Relaxed structures: P63/mmc Pt2B(0001) on Fm-3m Ag(111)

1 cell of Pt2B(0001) on 1 of Ag(111), with [2-1-10] along [10-1]; the film is strained by −1.2% and −1.2% in the plane and +1.6% along its normal. The learned potential PET-MAD placed the film on the substrate, for up to three pairs of terminations. DFT then relaxed up to 6 Å on each side of the interface, with the rest of the substrate held and the rest of the film rigid, and the same atoms of each slab alone.

The interface (5 Ag, 3 B and 6 Pt atoms), relaxed in r2SCAN+rVV10:
14
Lattice="2.8869 0 0 -1.4434 2.5001 0 0 0 38.4" pbc="T T F"
Ag 0.001 1.666 6.681
Ag 1.445 2.496 9.04
Ag 1.443 0.833 11.39
Ag 0.006 1.677 13.726
Ag 0.009 0.015 16.071
Pt 1.462 0.846 18.429
B 0.006 0.02 19.823
Pt 1.46 0.846 21.222
Pt 0.003 0.036 23.629
B 1.446 0.869 25.039
Pt 0.003 0.036 26.45
Pt 1.449 0.872 28.852
B 0.007 0.035 30.324
Pt 1.448 0.866 31.697

The strained slab of P63/mmc Pt2B(0001) alone (3 B and 6 Pt atoms), relaxed in r2SCAN+rVV10:
9
Lattice="2.8869 0 0 -1.4434 2.5001 0 0 0 26.88" pbc="T T F"
Pt 1.495 0.856 6.778
B 0.032 0.031 8.162
Pt 1.477 0.859 9.631
Pt 0.004 0.034 12.029
B 1.447 0.868 13.44
Pt 0.004 0.034 14.85
Pt 1.451 0.871 17.252
B 0.009 0.034 18.724
Pt 1.449 0.865 20.097
